Relaxed structures from a DFT study of interstitial S inside the layer in free-standing monolayer TiS3

They can include metastable forms and reference structures, such as a clean host or a free molecule. Learned potentials proposed many of the starting structures, and made any amorphous part.

A slab (S145Ti48, charge +2), relaxed in r2SCAN+rVV10:
193
Lattice="20.407 0 0 0 20.027 0 0 0 22" pbc="T T F"
S 10.204 1.496 7.946
S 3.375 1.484 8.016
S 6.786 1.494 7.957
S 13.619 1.49 7.975
S 17.019 1.487 8.028
S 3.386 3.518 7.991
S 6.789 3.528 7.962
S 10.201 3.53 7.952
S 13.611 3.524 7.974
S 17.002 3.522 8.006
S 20.397 3.525 8.024
S -0.002 6.489 7.993
S 3.404 6.487 7.984
S 6.806 6.493 7.973
S 10.206 6.496 7.972
S 13.604 6.494 7.978
S 17.003 6.491 7.986
S 3.406 8.518 7.973
S 6.804 8.525 7.975
S 10.203 8.528 7.975
S 13.601 8.526 7.978
S 16.997 8.523 7.977
S 20.405 8.52 7.978
S 0.002 11.473 7.985
S 3.412 11.474 7.983
S 6.813 11.484 7.98
S 10.212 11.487 7.983
S 13.609 11.491 7.986
S 17.004 11.482 7.99
S 0.004 13.504 8.006
S 3.406 13.505 7.993
S 6.808 13.516 7.985
S 10.21 13.519 7.982
S 13.611 13.523 7.991
S 17.011 13.514 8
S 3.404 16.467 8.01
S 6.798 16.481 7.977
S 10.211 16.482 7.966
S 13.627 16.489 7.992
S 17.011 16.474 8.035
S 3.402 18.502 8.012
S 6.799 18.515 7.976
S 10.21 18.516 7.958
S 13.624 18.523 7.997
S 17.014 18.508 8.033
S 20.395 1.495 8.079
S -0.001 16.465 8.095
S 0.003 18.497 8.123
Ti 8.51 2.512 9.446
Ti 1.732 2.535 9.507
Ti 5.125 2.513 9.477
Ti 11.893 2.511 9.453
Ti 15.277 2.511 9.498
Ti 18.659 2.541 9.519
Ti 1.709 7.515 9.475
Ti 5.113 7.507 9.474
Ti 8.508 7.51 9.471
Ti 11.9 7.511 9.474
Ti 15.294 7.51 9.479
Ti 18.695 7.517 9.478
Ti 1.714 12.47 9.485
Ti 5.119 12.489 9.482
Ti 8.513 12.5 9.48
Ti 11.906 12.503 9.483
Ti 15.299 12.498 9.491
Ti 18.702 12.475 9.491
Ti 1.775 17.454 9.522
Ti 5.14 17.49 9.495
Ti 8.518 17.5 9.461
Ti 11.897 17.503 9.468
Ti 15.278 17.5 9.523
Ti 18.641 17.464 9.538
S 8.508 20.024 10.327
S 11.876 20.024 10.332
S 15.281 0.002 10.393
S 1.71 5.032 10.403
S 5.103 5.002 10.377
S 8.502 5.005 10.36
S 11.901 5.005 10.363
S 15.299 5.006 10.386
S 18.688 5.034 10.407
S 1.709 9.991 10.381
S 5.111 9.998 10.379
S 8.508 10.006 10.377
S 11.905 10.008 10.38
S 15.301 10.004 10.383
S 18.701 9.994 10.383
S 1.72 14.951 10.43
S 5.111 15 10.393
S 8.51 15.01 10.372
S 11.91 15.012 10.378
S 15.31 15.009 10.408
S 18.704 14.969 10.44
S 1.739 19.967 10.425
S 5.128 20.025 10.358
S 18.652 19.967 10.429
S 6.812 2.505 11.233
S 10.196 2.505 11.224
S 13.583 2.508 11.247
S 3.41 7.503 11.249
S 6.808 7.502 11.246
S 10.203 7.504 11.246
S 10.204 17.515 11.238
S 3.408 2.505 11.269
S 16.99 2.508 11.292
S 20.399 2.755 11.323
S 0 7.519 11.251
S 13.598 7.505 11.251
S 16.995 7.507 11.253
S 0.005 12.448 11.262
S 3.419 12.482 11.258
S 6.813 12.504 11.255
S 10.208 12.51 11.255
S 13.603 12.508 11.261
S 17.001 12.491 11.264
S 3.417 17.494 11.294
S 6.817 17.511 11.251
S 13.593 17.514 11.264
S 17.012 17.51 11.323
S 0.034 17.16 11.385
Ti 20.377 0.552 11.806
Ti 6.859 0.007 12.11
Ti 10.195 0.007 12.11
Ti 13.534 0.022 12.114
Ti 6.814 5.009 12.14
Ti 10.2 5.006 12.134
Ti 13.586 5.013 12.148
Ti 10.21 15.012 12.147
Ti 3.515 0.02 12.153
Ti 16.895 0.029 12.232
Ti 3.419 5.031 12.164
Ti 16.981 5.034 12.174
Ti 20.401 5.122 12.207
Ti 0.001 9.98 12.156
Ti 3.415 9.987 12.154
Ti 6.813 10.001 12.152
Ti 10.206 10.006 12.152
Ti 13.599 10.004 12.156
Ti 16.997 9.993 12.158
Ti 3.438 14.939 12.182
Ti 6.828 15 12.154
Ti 13.593 15.006 12.165
Ti 16.987 14.956 12.198
Ti 0.008 14.81 12.25
S 0.035 18.403 13.041
S 5.186 1.038 13.632
S 8.527 1.019 13.624
S 11.884 1.022 13.631
S 8.5 3.987 13.636
S 11.89 3.99 13.64
S 15.285 3.996 13.65
S 5.129 6.032 13.647
S 8.51 6.019 13.638
S 11.891 6.022 13.641
S 1.708 8.956 13.641
S 8.509 8.987 13.65
S 5.104 11.014 13.646
S 8.522 13.994 13.649
S 8.513 19.013 13.616
S 11.825 19.018 13.617
S 1.798 0.935 13.709
S 15.241 1.02 13.703
S 18.731 0.956 13.708
S 1.694 4.022 13.658
S 5.101 4.001 13.655
S 18.692 4.041 13.685
S 15.28 6.028 13.666
S 1.736 6.052 13.704
S 18.68 6.073 13.689
S 5.113 8.983 13.656
S 11.903 8.989 13.652
S 15.299 8.983 13.654
S 18.703 8.968 13.653
S 1.703 10.985 13.658
S 8.504 11.019 13.651
S 11.904 11.021 13.652
S 15.307 11.015 13.655
S 18.712 10.996 13.653
S 1.767 13.863 13.72
S 18.658 13.883 13.725
S 5.153 13.977 13.68
S 11.891 13.996 13.654
S 15.267 13.979 13.684
S 1.719 15.89 13.71
S 18.714 15.913 13.715
S 5.112 16.01 13.653
S 8.513 16.028 13.651
S 11.908 16.03 13.657
S 15.313 16.013 13.674
S 5.217 19.034 13.662
S 15.074 19.024 13.658
S 2.153 18.977 13.899
S 18.096 19.083 14.054

A slab (S145Ti48, charge +2), relaxed in r2SCAN+rVV10:
193
Lattice="20.407 0 0 0 20.027 0 0 0 22" pbc="T T F"
S 3.386 1.486 8.049
S 6.788 1.492 7.995
S 10.204 1.496 7.971
S 13.62 1.492 7.988
S 17.028 1.484 8.044
S 3.399 3.52 8.025
S 6.794 3.526 7.994
S 10.205 3.53 7.975
S 13.617 3.527 7.989
S 17.018 3.518 8.02
S 0 6.49 8.016
S 3.404 6.49 8.01
S 6.804 6.494 8.002
S 10.202 6.497 7.998
S 13.601 6.493 8
S 17.002 6.488 8.009
S 0.001 8.521 8.004
S 3.408 8.522 8.001
S 6.805 8.527 8.002
S 10.203 8.529 8
S 13.603 8.525 8
S 17.001 8.52 7.999
S -0.001 11.473 8.011
S 3.405 11.48 8.014
S 6.802 11.49 8.01
S 10.2 11.488 8.008
S 13.599 11.486 8.008
S 16.998 11.477 8.011
S 3.398 13.512 8.025
S 6.799 13.522 8.017
S 10.2 13.52 8.009
S 13.602 13.518 8.013
S 17.004 13.508 8.022
S 20.405 13.505 8.033
S 6.784 16.487 8.014
S 10.2 16.482 7.991
S 13.616 16.483 8.007
S 17.007 16.469 8.044
S 6.787 18.521 8.017
S 10.201 18.516 7.984
S 13.614 18.517 8.008
S 17.009 18.503 8.047
S 0.006 1.495 8.1
S 0.005 3.525 8.052
S 0.001 16.465 8.123
S 3.398 16.472 8.056
S 3.395 18.506 8.055
S -0.001 18.497 8.151
Ti 1.744 2.538 9.54
Ti 5.129 2.512 9.516
Ti 8.513 2.512 9.476
Ti 11.897 2.512 9.472
Ti 15.281 2.512 9.508
Ti 18.671 2.535 9.535
Ti 1.711 7.516 9.502
Ti 5.113 7.51 9.503
Ti 8.507 7.511 9.498
Ti 11.899 7.511 9.497
Ti 15.294 7.508 9.5
Ti 18.697 7.515 9.5
Ti 1.707 12.474 9.516
Ti 5.111 12.496 9.515
Ti 8.504 12.503 9.508
Ti 11.897 12.501 9.507
Ti 15.291 12.491 9.511
Ti 18.695 12.471 9.514
Ti 5.132 17.498 9.542
Ti 8.512 17.502 9.491
Ti 11.892 17.501 9.489
Ti 15.271 17.492 9.53
Ti 1.767 17.461 9.562
Ti 18.636 17.457 9.555
S 5.128 0.002 10.408
S 8.525 -0.002 10.356
S 15.28 -0.001 10.393
S 1.717 5.033 10.43
S 5.107 5.005 10.408
S 8.505 5.006 10.387
S 11.904 5.005 10.385
S 15.304 5.003 10.404
S 18.695 5.033 10.428
S 1.707 9.993 10.408
S 5.107 10.002 10.408
S 8.503 10.008 10.405
S 11.901 10.007 10.404
S 15.298 9.999 10.406
S 18.698 9.992 10.407
S 5.1 15.007 10.431
S 8.501 15.012 10.403
S 11.901 15.011 10.4
S 15.3 15.002 10.424
S 11.893 20.025 10.354
S 1.707 14.965 10.465
S 18.692 14.956 10.46
S 1.749 19.967 10.454
S 18.667 19.966 10.454
S 10.207 2.506 11.249
S 3.416 2.508 11.309
S 6.821 2.508 11.268
S 13.592 2.506 11.262
S 16.997 2.506 11.3
S 0.005 2.754 11.348
S 0 7.519 11.276
S 3.411 7.506 11.277
S 6.809 7.504 11.275
S 10.204 7.505 11.271
S 13.599 7.503 11.272
S 16.997 7.503 11.275
S 20.405 12.447 11.289
S 3.41 12.488 11.289
S 6.806 12.507 11.286
S 10.202 12.51 11.281
S 13.596 12.505 11.283
S 16.992 12.483 11.286
S 3.4 17.505 11.342
S 6.815 17.514 11.286
S 10.203 17.515 11.264
S 13.591 17.512 11.28
S 16.997 17.497 11.329
S 20.391 17.161 11.418
Ti 0.015 0.551 11.837
Ti 6.87 0.021 12.139
Ti 10.208 0.009 12.135
Ti 13.545 0.014 12.137
Ti 3.514 0.029 12.232
Ti 16.894 0.024 12.198
Ti 3.425 5.033 12.196
Ti 6.819 5.012 12.17
Ti 10.205 5.007 12.159
Ti 13.591 5.01 12.167
Ti 16.986 5.031 12.191
Ti 0.003 5.121 12.231
Ti -0.001 9.979 12.182
Ti 3.411 9.991 12.183
Ti 6.809 10.003 12.18
Ti 10.202 10.006 12.177
Ti 13.596 10.001 12.178
Ti 16.994 9.988 12.18
Ti 16.975 14.943 12.214
Ti 3.425 14.951 12.221
Ti 6.818 15.005 12.188
Ti 10.201 15.013 12.173
Ti 13.583 15.002 12.183
Ti 20.403 14.809 12.278
S 20.393 18.401 13.071
S 8.564 19.018 13.639
S 11.873 19.015 13.639
S 18.647 0.938 13.738
S 1.708 0.953 13.735
S 5.166 1.024 13.711
S 8.523 1.023 13.656
S 11.883 1.021 13.653
S 15.233 1.031 13.68
S 1.708 4.035 13.701
S 5.117 3.996 13.675
S 8.512 3.989 13.664
S 11.902 3.988 13.661
S 15.298 3.998 13.676
S 18.706 4.025 13.687
S 5.128 6.028 13.686
S 8.515 6.022 13.664
S 11.896 6.02 13.663
S 15.28 6.029 13.679
S 1.73 6.066 13.719
S 18.676 6.055 13.728
S 1.704 8.964 13.674
S 5.109 8.982 13.679
S 8.506 8.989 13.677
S 11.899 8.987 13.676
S 15.295 8.981 13.679
S 18.699 8.957 13.668
S 1.697 10.992 13.682
S 5.1 11.013 13.68
S 8.503 11.021 13.678
S 11.903 11.02 13.677
S 15.305 11.012 13.676
S 18.707 10.985 13.685
S 1.755 13.875 13.749
S 18.643 13.865 13.746
S 5.145 13.977 13.707
S 8.518 13.997 13.678
S 11.886 13.995 13.676
S 15.255 13.975 13.705
S 1.7 15.904 13.743
S 18.697 15.892 13.742
S 5.099 16.01 13.698
S 8.503 16.03 13.683
S 11.899 16.029 13.68
S 15.301 16.008 13.688
S 5.307 19.025 13.677
S 15.152 19.029 13.679
S 18.208 18.999 13.955
S 2.271 19.052 14.029

A slab (S145Ti48, charge +2), relaxed in r2SCAN+rVV10:
193
Lattice="20.407 0 0 0 20.027 0 0 0 22" pbc="T T F"
S 6.786 1.495 7.949
S 10.203 1.498 7.937
S 10.2 3.532 7.942
S 3.375 1.484 8.007
S 13.617 1.492 7.968
S 17.016 1.489 8.019
S 3.383 3.518 7.981
S 6.787 3.53 7.952
S 13.61 3.526 7.965
S 17.001 3.524 7.995
S 20.395 3.528 8.017
S 3.404 6.487 7.974
S 6.806 6.494 7.965
S 10.206 6.498 7.964
S 13.603 6.496 7.969
S 17.001 6.493 7.976
S 20.405 6.492 7.981
S 3.404 8.519 7.962
S 6.803 8.526 7.965
S 10.202 8.531 7.966
S 13.6 8.529 7.969
S 16.997 8.525 7.967
S 20.404 8.523 7.97
S 0.002 11.475 7.975
S 3.412 11.474 7.974
S 6.814 11.485 7.971
S 10.213 11.49 7.974
S 13.61 11.494 7.977
S 17.004 11.485 7.981
S 0.004 13.506 7.996
S 3.407 13.506 7.983
S 6.809 13.517 7.976
S 10.21 13.522 7.975
S 13.61 13.526 7.984
S 17.011 13.516 7.99
S 3.404 16.468 7.999
S 6.798 16.482 7.967
S 10.212 16.484 7.957
S 13.628 16.492 7.984
S 17.011 16.476 8.029
S 3.403 18.503 8.002
S 6.8 18.516 7.967
S 10.21 18.519 7.951
S 13.625 18.526 7.99
S 17.015 18.51 8.025
S 20.393 1.498 8.065
S -0.002 16.467 8.085
S 0.004 18.499 8.114
Ti 8.508 2.515 9.437
Ti 11.892 2.514 9.444
Ti 1.731 2.535 9.497
Ti 5.124 2.514 9.468
Ti 15.276 2.514 9.489
Ti 18.656 2.543 9.508
Ti 1.708 7.516 9.465
Ti 5.112 7.508 9.465
Ti 8.508 7.512 9.462
Ti 11.9 7.513 9.465
Ti 15.293 7.513 9.47
Ti 18.694 7.519 9.468
Ti 1.715 12.471 9.475
Ti 5.12 12.49 9.473
Ti 8.514 12.502 9.471
Ti 11.906 12.506 9.475
Ti 15.299 12.501 9.483
Ti 18.702 12.477 9.481
Ti 1.775 17.454 9.512
Ti 5.14 17.491 9.485
Ti 8.518 17.502 9.453
Ti 11.897 17.505 9.46
Ti 15.278 17.503 9.516
Ti 18.642 17.466 9.53
S 5.126 -0.002 10.348
S 8.505 -0.001 10.319
S 11.873 0 10.324
S 15.281 0.004 10.387
S 1.709 5.034 10.393
S 5.101 5.002 10.368
S 8.501 5.007 10.351
S 11.9 5.008 10.354
S 15.298 5.008 10.377
S 18.686 5.036 10.397
S 1.709 9.993 10.371
S 5.111 9.998 10.369
S 8.508 10.008 10.369
S 11.905 10.01 10.371
S 15.301 10.006 10.374
S 18.7 9.996 10.373
S 1.722 14.951 10.418
S 5.113 14.999 10.383
S 8.511 15.012 10.364
S 11.911 15.015 10.37
S 15.311 15.012 10.4
S 18.705 14.972 10.431
S 1.737 19.968 10.418
S 18.65 19.971 10.417
S 6.811 2.506 11.224
S 10.195 2.507 11.216
S 13.582 2.51 11.238
S -0.001 7.521 11.241
S 3.409 7.504 11.239
S 6.807 7.503 11.237
S 10.202 7.506 11.237
S 13.597 7.507 11.242
S 16.994 7.51 11.243
S 3.419 12.482 11.248
S 6.813 12.505 11.246
S 10.208 12.512 11.246
S 6.816 17.513 11.242
S 10.204 17.517 11.23
S 3.406 2.506 11.259
S 16.988 2.511 11.283
S 20.395 2.757 11.312
S 0.006 12.449 11.252
S 13.604 12.511 11.253
S 17.001 12.494 11.255
S 3.419 17.493 11.283
S 13.593 17.517 11.257
S 17.015 17.514 11.317
S 0.041 17.161 11.372
Ti 20.37 0.555 11.794
Ti 3.514 0.021 12.14
Ti 6.857 0.006 12.102
Ti 10.194 0.008 12.101
Ti 13.534 0.025 12.105
Ti 6.813 5.01 12.131
Ti 10.199 5.008 12.125
Ti 13.585 5.015 12.138
Ti 0.001 9.982 12.146
Ti 3.414 9.988 12.144
Ti 6.812 10.002 12.143
Ti 10.206 10.007 12.143
Ti 13.599 10.006 12.147
Ti 16.997 9.996 12.148
Ti 6.828 15.001 12.145
Ti 10.21 15.015 12.14
Ti 16.896 0.032 12.23
Ti 3.418 5.032 12.155
Ti 16.979 5.036 12.165
Ti 20.399 5.123 12.196
Ti 0.01 14.813 12.239
Ti 3.439 14.94 12.171
Ti 13.594 15.009 12.157
Ti 16.989 14.96 12.19
S 0.043 18.405 13.027
S 5.189 1.043 13.617
S 8.526 1.019 13.616
S 11.883 1.024 13.624
S 1.692 4.017 13.639
S 5.099 4.005 13.649
S 8.499 3.987 13.626
S 11.889 3.991 13.631
S 15.284 3.999 13.642
S 5.128 6.036 13.633
S 8.509 6.02 13.629
S 11.89 6.024 13.632
S 1.707 8.952 13.622
S 8.509 8.988 13.64
S 11.902 8.991 13.643
S 15.299 8.986 13.646
S 18.704 8.97 13.642
S 5.104 11.018 13.633
S 8.504 11.02 13.643
S 11.904 11.023 13.644
S 15.307 11.018 13.645
S 18.711 10.998 13.645
S 8.524 13.995 13.638
S 11.894 13.998 13.644
S 5.111 16.013 13.641
S 8.511 16.028 13.645
S 8.506 19.013 13.608
S 11.822 19.02 13.608
S 1.809 0.93 13.709
S 15.24 1.023 13.697
S 18.742 0.963 13.695
S 18.691 4.043 13.675
S 1.734 6.046 13.703
S 15.278 6.031 13.655
S 18.678 6.075 13.679
S 5.112 8.987 13.65
S 1.702 10.98 13.657
S 1.772 13.859 13.701
S 18.663 13.887 13.714
S 5.156 13.98 13.674
S 15.27 13.982 13.676
S 1.717 15.885 13.706
S 18.714 15.917 13.705
S 11.907 16.032 13.651
S 15.313 16.016 13.666
S 5.203 19.04 13.66
S 15.069 19.028 13.651
S 2.14 18.967 13.877
S 18.085 19.1 14.063

A slab (S145Ti48, charge +2, net moment 2 μB), relaxed in r2SCAN+rVV10:
193
Lattice="20.407 0 0 0 20.027 0 0 0 22" pbc="T T F"
S 3.38 1.483 7.945
S 6.783 1.484 7.897
S 10.204 1.492 7.869
S 13.625 1.484 7.9
S 17.026 1.483 7.948
S 3.397 3.517 7.934
S 6.789 3.518 7.896
S 10.204 3.526 7.876
S 13.619 3.517 7.897
S 17.01 3.516 7.937
S -0.001 6.473 7.923
S 3.404 6.48 7.91
S 6.805 6.486 7.903
S 10.203 6.491 7.901
S 13.601 6.486 7.904
S 17.001 6.48 7.91
S -0.001 8.504 7.905
S 3.404 8.512 7.905
S 6.802 8.518 7.903
S 10.203 8.523 7.901
S 13.604 8.518 7.904
S 17.002 8.512 7.906
S 0.002 11.46 7.897
S 3.416 11.467 7.902
S 6.812 11.484 7.904
S 10.206 11.484 7.909
S 13.599 11.485 7.905
S 16.995 11.468 7.902
S 0.001 13.491 7.909
S 3.407 13.499 7.905
S 6.806 13.516 7.91
S 10.205 13.515 7.907
S 13.603 13.517 7.911
S 17.002 13.5 7.905
S 3.426 16.468 7.922
S 6.796 16.487 7.908
S 10.207 16.477 7.89
S 13.618 16.488 7.909
S 16.987 16.467 7.925
S 3.422 18.503 7.926
S 6.794 18.52 7.917
S 10.206 18.511 7.877
S 13.618 18.521 7.919
S 16.99 18.502 7.927
S -0.002 1.478 8.015
S 0 3.508 7.953
S 0.002 16.46 7.97
S 0.001 18.493 7.995
Ti 1.738 2.521 9.447
Ti 5.118 2.501 9.42
Ti 8.509 2.505 9.373
Ti 11.899 2.505 9.374
Ti 15.29 2.5 9.423
Ti 18.669 2.522 9.449
Ti 1.708 7.502 9.406
Ti 5.108 7.5 9.403
Ti 8.505 7.505 9.399
Ti 11.901 7.505 9.399
Ti 15.298 7.5 9.404
Ti 18.698 7.502 9.406
Ti 1.711 12.468 9.396
Ti 5.112 12.491 9.404
Ti 8.508 12.5 9.406
Ti 11.903 12.5 9.406
Ti 15.298 12.491 9.405
Ti 18.698 12.469 9.397
Ti 1.772 17.455 9.408
Ti 5.128 17.497 9.437
Ti 8.515 17.5 9.387
Ti 11.897 17.5 9.388
Ti 15.284 17.498 9.439
Ti 18.639 17.455 9.411
S 1.714 5.024 10.337
S 5.105 5.001 10.314
S 8.504 5.003 10.293
S 11.902 5.004 10.294
S 15.301 5.001 10.315
S 18.692 5.024 10.337
S 1.708 9.985 10.304
S 5.111 9.996 10.308
S 8.506 10.002 10.309
S 11.902 10.003 10.31
S 15.297 9.997 10.308
S 18.699 9.986 10.305
S 1.724 14.942 10.319
S 18.688 14.944 10.32
S 5.111 15 10.32
S 8.508 15.005 10.306
S 11.904 15.005 10.307
S 15.3 15.001 10.321
S 1.795 19.956 10.326
S 5.129 20.02 10.323
S 8.528 20.02 10.255
S 11.88 20.02 10.256
S 15.282 20.02 10.328
S 18.614 19.956 10.327
S 10.203 2.507 11.141
S 3.417 2.499 11.213
S 6.822 2.506 11.161
S 13.585 2.506 11.163
S 16.99 2.499 11.217
S -0.001 7.513 11.177
S 3.413 7.501 11.176
S 6.809 7.5 11.17
S 10.203 7.502 11.167
S 13.597 7.501 11.171
S 16.993 7.501 11.176
S 0.002 12.448 11.166
S 3.414 12.481 11.172
S 6.81 12.501 11.175
S 10.205 12.505 11.174
S 13.6 12.502 11.175
S 16.996 12.483 11.172
S 0.006 17.173 11.197
S 3.39 17.496 11.227
S 6.821 17.506 11.173
S 10.206 17.508 11.155
S 13.59 17.506 11.175
S 17.022 17.498 11.229
S -0.001 2.725 11.251
Ti 20.404 0.474 11.689
Ti 6.863 0.015 12.031
Ti 10.205 0.011 12.029
Ti 13.547 0.016 12.031
Ti 3.415 5.017 12.101
Ti 6.812 5.003 12.072
Ti 10.203 5.001 12.061
Ti 13.593 5.003 12.072
Ti 16.99 5.016 12.102
Ti -0.001 5.095 12.137
Ti 0 9.983 12.077
Ti 3.408 9.991 12.077
Ti 6.807 9.999 12.078
Ti 10.204 10.002 12.078
Ti 13.601 10 12.079
Ti 16.999 9.991 12.078
Ti 0.002 14.836 12.122
Ti 3.416 14.962 12.098
Ti 6.814 15.005 12.081
Ti 10.206 15.012 12.074
Ti 13.598 15.006 12.083
Ti 16.996 14.964 12.1
Ti 16.92 0.001 12.195
Ti 3.492 20.024 12.182
S 0.008 18.394 12.819
S 8.559 19.014 13.527
S 11.845 19.014 13.527
S 1.7 0.967 13.57
S 5.187 1.003 13.622
S 8.528 1.017 13.554
S 11.881 1.016 13.555
S 15.22 1.004 13.628
S 18.733 0.966 13.578
S 1.71 4.034 13.628
S 5.117 3.983 13.574
S 8.509 3.983 13.564
S 11.895 3.983 13.564
S 15.287 3.984 13.575
S 18.694 4.034 13.629
S 5.123 6.015 13.59
S 8.511 6.015 13.565
S 11.894 6.015 13.566
S 15.283 6.017 13.59
S 1.726 6.067 13.602
S 18.681 6.068 13.601
S 1.705 8.976 13.578
S 5.109 8.979 13.574
S 8.506 8.985 13.576
S 11.901 8.985 13.576
S 15.299 8.98 13.575
S 18.702 8.977 13.579
S 1.699 11.005 13.568
S 5.101 11.011 13.576
S 8.504 11.017 13.576
S 11.904 11.018 13.576
S 15.307 11.012 13.576
S 18.709 11.006 13.567
S 1.749 13.908 13.618
S 18.663 13.91 13.617
S 5.137 13.978 13.588
S 8.517 13.994 13.572
S 11.895 13.994 13.572
S 15.275 13.979 13.589
S 1.688 15.94 13.587
S 18.724 15.943 13.589
S 5.092 16.01 13.585
S 8.503 16.027 13.58
S 11.907 16.027 13.581
S 15.319 16.012 13.586
S 5.33 19.007 13.575
S 15.07 19.01 13.582
S 2.346 19.161 14.121
S 18.041 19.175 14.131

A slab (S145Ti48), relaxed in r2SCAN+rVV10:
193
Lattice="20.407 0 0 0 20.027 0 0 0 22" pbc="T T F"
S 6.777 1.485 7.808
S 10.205 1.496 7.768
S 13.634 1.484 7.809
S 3.4 3.526 7.85
S 6.786 3.52 7.802
S 10.205 3.532 7.779
S 13.625 3.519 7.805
S 0.001 6.469 7.844
S 3.402 6.483 7.822
S 6.803 6.488 7.814
S 10.204 6.494 7.809
S 13.606 6.487 7.816
S 17.006 6.48 7.824
S 0 8.503 7.817
S 3.401 8.517 7.82
S 6.8 8.523 7.813
S 10.205 8.528 7.811
S 13.609 8.521 7.815
S 17.007 8.514 7.821
S 0 11.46 7.804
S 3.415 11.468 7.81
S 6.809 11.488 7.814
S 10.203 11.485 7.82
S 13.598 11.487 7.814
S 16.992 11.467 7.81
S 0 13.494 7.814
S 3.406 13.503 7.811
S 6.804 13.523 7.822
S 10.204 13.519 7.816
S 13.603 13.521 7.822
S 17.001 13.502 7.812
S 3.428 16.472 7.825
S 6.787 16.492 7.816
S 10.201 16.475 7.796
S 13.615 16.491 7.813
S 16.977 16.472 7.824
S 3.427 18.51 7.834
S 6.787 18.527 7.835
S 10.201 18.511 7.78
S 13.614 18.525 7.831
S 16.977 18.509 7.832
S 0 1.471 7.945
S 3.378 1.49 7.856
S 17.034 1.486 7.863
S 0 3.501 7.856
S 17.011 3.521 7.854
S 20.404 16.466 7.855
S -0.001 18.502 7.885
Ti 5.111 2.502 9.338
Ti 8.507 2.508 9.278
Ti 11.902 2.507 9.279
Ti 15.299 2.499 9.341
Ti 1.707 7.503 9.327
Ti 5.106 7.504 9.319
Ti 8.505 7.508 9.311
Ti 11.904 7.507 9.311
Ti 15.302 7.502 9.321
Ti 18.701 7.502 9.328
Ti 1.71 12.473 9.307
Ti 5.108 12.495 9.318
Ti 8.505 12.504 9.319
Ti 11.902 12.503 9.319
Ti 15.299 12.494 9.318
Ti 18.697 12.473 9.307
Ti 1.764 17.46 9.308
Ti 8.509 17.501 9.296
Ti 11.894 17.501 9.295
Ti 18.639 17.462 9.31
Ti 1.739 2.521 9.367
Ti 18.672 2.519 9.373
Ti 5.116 17.504 9.357
Ti 15.287 17.502 9.353
S 8.531 20.023 10.148
S 11.875 20.022 10.148
S 1.711 5.026 10.25
S 5.102 5.007 10.221
S 8.504 5.01 10.193
S 11.906 5.009 10.193
S 15.307 5.004 10.224
S 1.705 9.989 10.214
S 5.108 10.001 10.213
S 8.504 10.006 10.212
S 11.903 10.005 10.213
S 15.3 9.999 10.214
S 18.702 9.988 10.214
S 1.723 14.94 10.21
S 18.685 14.942 10.211
S 5.104 15.005 10.225
S 8.503 15.005 10.208
S 11.903 15.005 10.207
S 15.301 15.003 10.223
S 1.826 19.973 10.226
S 5.12 20.023 10.247
S 15.284 20.02 10.245
S 18.588 19.962 10.236
S 18.699 5.024 10.252
S 10.204 2.513 11.044
S 3.419 2.507 11.132
S 6.824 2.513 11.067
S 13.584 2.511 11.069
S 16.992 2.502 11.137
S 0 7.515 11.096
S 3.412 7.507 11.092
S 6.808 7.505 11.083
S 10.204 7.506 11.078
S 13.601 7.503 11.084
S 16.997 7.505 11.093
S 0 12.457 11.073
S 3.409 12.486 11.083
S 6.804 12.504 11.087
S 10.203 12.507 11.087
S 13.602 12.503 11.087
S 16.998 12.486 11.083
S 20.404 17.193 11.057
S 3.369 17.501 11.146
S 6.816 17.505 11.083
S 10.202 17.507 11.06
S 13.587 17.503 11.081
S 17.026 17.496 11.141
S 0.003 2.714 11.163
Ti 0.007 0.433 11.603
Ti 6.86 0.016 11.921
Ti 10.203 0.015 11.92
Ti 13.546 0.015 11.923
Ti 3.412 5.012 12.011
Ti 6.813 5.004 11.973
Ti 10.204 5.002 11.959
Ti 13.596 5.002 11.974
Ti 16.997 5.009 12.013
Ti 0 9.992 11.986
Ti 3.406 9.998 11.984
Ti 6.806 10.004 11.982
Ti 10.204 10.006 11.98
Ti 13.602 10.003 11.982
Ti 17.001 9.997 11.984
Ti 0 14.863 12.007
Ti 3.402 14.981 12
Ti 6.805 15.013 11.984
Ti 10.203 15.018 11.975
Ti 13.6 15.012 11.983
Ti 17.003 14.981 11.999
Ti 0.002 5.081 12.053
Ti 3.476 20.019 12.167
Ti 16.925 20.01 12.162
S 0.054 18.413 12.667
S 8.568 19.016 13.419
S 11.834 19.015 13.42
S 18.749 0.946 13.46
S 1.662 0.982 13.45
S 5.237 1.008 13.534
S 8.538 1.019 13.451
S 11.871 1.017 13.452
S 15.175 1.002 13.54
S 5.123 3.982 13.481
S 8.512 3.982 13.465
S 11.896 3.981 13.466
S 15.286 3.98 13.482
S 18.692 4.022 13.549
S 5.125 6.017 13.498
S 8.514 6.016 13.469
S 11.895 6.015 13.469
S 15.285 6.014 13.5
S 1.726 6.071 13.503
S 18.685 6.063 13.51
S 1.705 8.988 13.495
S 5.108 8.984 13.482
S 8.506 8.987 13.481
S 11.901 8.987 13.482
S 15.299 8.983 13.482
S 18.702 8.987 13.493
S 1.699 11.021 13.473
S 5.102 11.018 13.484
S 8.504 11.022 13.483
S 11.904 11.021 13.483
S 15.306 11.017 13.485
S 18.708 11.019 13.474
S 1.74 13.94 13.518
S 18.668 13.944 13.518
S 5.128 13.989 13.491
S 8.512 13.998 13.475
S 11.893 13.998 13.475
S 15.278 13.987 13.49
S 1.672 15.98 13.474
S 5.082 16.024 13.489
S 8.499 16.033 13.486
S 11.907 16.033 13.485
S 15.322 16.022 13.489
S 18.731 15.984 13.474
S 5.369 19.013 13.501
S 15.029 19.008 13.5
S 1.72 4.03 13.555
S 2.498 19.333 14.232
S 17.921 19.265 14.18
